Relaxed surfaces of SbGa3Ni4 (Im-3m)

Miller indices refer to the conventional cell with roughly a = 5.8 Å. A slab's termination, or an adsorbate's site, needn't be the most stable one. Unless it was free, the lattice is the bulk crystal's, which may come from another functional.

A (110) slab (6 Ga, 8 Ni and 2 Sb atoms), relaxed in RPBE with the first 8 atoms held:
16
Lattice="5.2569 0 0 -1.7523 4.9562 0 0 0 20.7183" pbc="T T F"
Ga 0 0 9.286
Ni 2.628 0 9.286
Ni -0.876 2.478 9.286
Sb 1.752 2.478 9.286
Ni 0.876 1.239 11.432
Ga 3.505 1.239 11.432
Ga 0 3.717 11.432
Ni 2.628 3.717 11.432
Ga 3.514 1.232 6.949
Ga -0.01 3.724 6.949
Ni 0.826 1.168 7.256
Ni 2.678 3.788 7.256
Ni 2.628 0 13.33
Ni -0.876 2.478 13.33
Ga 1.752 2.478 13.562
Sb 0 0 13.943

A (110) slab (6 Ga, 8 Ni and 2 Sb atoms), relaxed in RPBE with the first 8 atoms held:
16
Lattice="5.2569 0 0 -1.7523 4.9562 0 0 0 20.7183" pbc="T T F"
Ga 3.514 1.232 5.699
Ga -0.01 3.724 5.699
Ni 0.826 1.168 6.006
Ni 2.678 3.788 6.006
Ga 0 0 8.036
Ni 2.628 0 8.036
Ni -0.876 2.478 8.036
Sb 1.752 2.478 8.036
Ga 3.511 1.234 10.121
Ga -0.007 3.722 10.121
Ni 0.793 1.121 10.218
Ni 2.712 3.835 10.218
Ni 2.628 0 12.032
Ni -0.876 2.478 12.032
Ga 1.752 2.478 12.206
Sb 0 0 12.707

A (110) slab (6 Ga, 8 Ni and 2 Sb atoms), relaxed in RPBE with the first 8 atoms held:
16
Lattice="5.2569 0 0 -1.7523 4.9562 0 0 0 20.7183" pbc="T T F"
Sb 0 0 5.525
Ga 1.752 2.478 5.907
Ni 2.628 0 6.139
Ni -0.876 2.478 6.139
Ni 0.876 1.239 8.036
Ga 3.505 1.239 8.036
Ga 0 3.717 8.036
Ni 2.628 3.717 8.036
Ni 2.628 0 10.042
Ni -0.876 2.478 10.042
Ga 0 0 10.174
Sb 1.752 2.478 10.281
Ni 0.803 1.135 12.25
Ni 2.702 3.821 12.25
Ga 3.512 1.234 12.552
Ga -0.007 3.722 12.552

A (110) slab with H added as an adsorbate (6 Ga, 1 H, 8 Ni and 2 Sb atoms), relaxed in RPBE with the first 8 atoms held:
17
Lattice="5.2569 0 0 -1.7523 4.9562 0 0 0 20.7183" pbc="T T F"
Sb 0 0 5.525
Ga 1.752 2.478 5.907
Ni 2.628 0 6.139
Ni -0.876 2.478 6.139
Ni 0.876 1.239 8.036
Ga 3.505 1.239 8.036
Ga 0 3.717 8.036
Ni 2.628 3.717 8.036
Ni 2.509 0.002 10.139
Ga 5.147 0.076 10.108
Ni 4.34 2.586 10.129
Sb 1.716 2.504 10.222
Ni 0.613 1.171 12.241
Ni 2.6 3.991 12.243
Ga -0.027 3.732 12.411
Ga 3.301 1.385 12.504
H -1.749 4.954 13.262

A (110) slab with H added as an adsorbate (6 Ga, 1 H, 8 Ni and 2 Sb atoms), relaxed in RPBE with the first 8 atoms held:
17
Lattice="5.2569 0 0 -1.7523 4.9562 0 0 0 20.7183" pbc="T T F"
Ga 3.514 1.232 5.699
Ga -0.01 3.724 5.699
Ni 0.826 1.168 6.006
Ni 2.678 3.788 6.006
Ga 0 0 8.036
Ni 2.628 0 8.036
Ni -0.876 2.478 8.036
Sb 1.752 2.478 8.036
Ga -0.196 3.856 10.016
Ga 3.313 1.375 10.205
Ni 0.527 1.301 10.293
Ni 2.454 4.026 10.293
Ni 2.209 0.037 12.057
Ni 4.206 2.861 12.057
Ga 1.661 2.543 12.19
Sb 4.871 0.273 12.728
H 0.143 3.616 13.003

A (110) slab with H added as an adsorbate (6 Ga, 1 H, 8 Ni and 2 Sb atoms), relaxed in RPBE with the first 8 atoms held:
17
Lattice="5.2569 0 0 -1.7523 4.9562 0 0 0 20.7183" pbc="T T F"
Ga 3.514 1.232 5.699
Ga -0.01 3.724 5.699
Ni 0.826 1.168 6.006
Ni 2.678 3.788 6.006
Ga 0 0 8.036
Ni 2.628 0 8.036
Ni -0.876 2.478 8.036
Sb 1.752 2.478 8.036
Ga 3.516 1.21 10.096
Ga 0.01 3.735 10.099
Ni 0.794 1.085 10.271
Ni 2.735 3.855 10.28
Ni -0.855 2.466 11.981
Ni 2.646 0 12.11
Ga 1.761 2.468 12.139
Sb -1.738 4.936 12.756
H 2.621 0.09 13.608
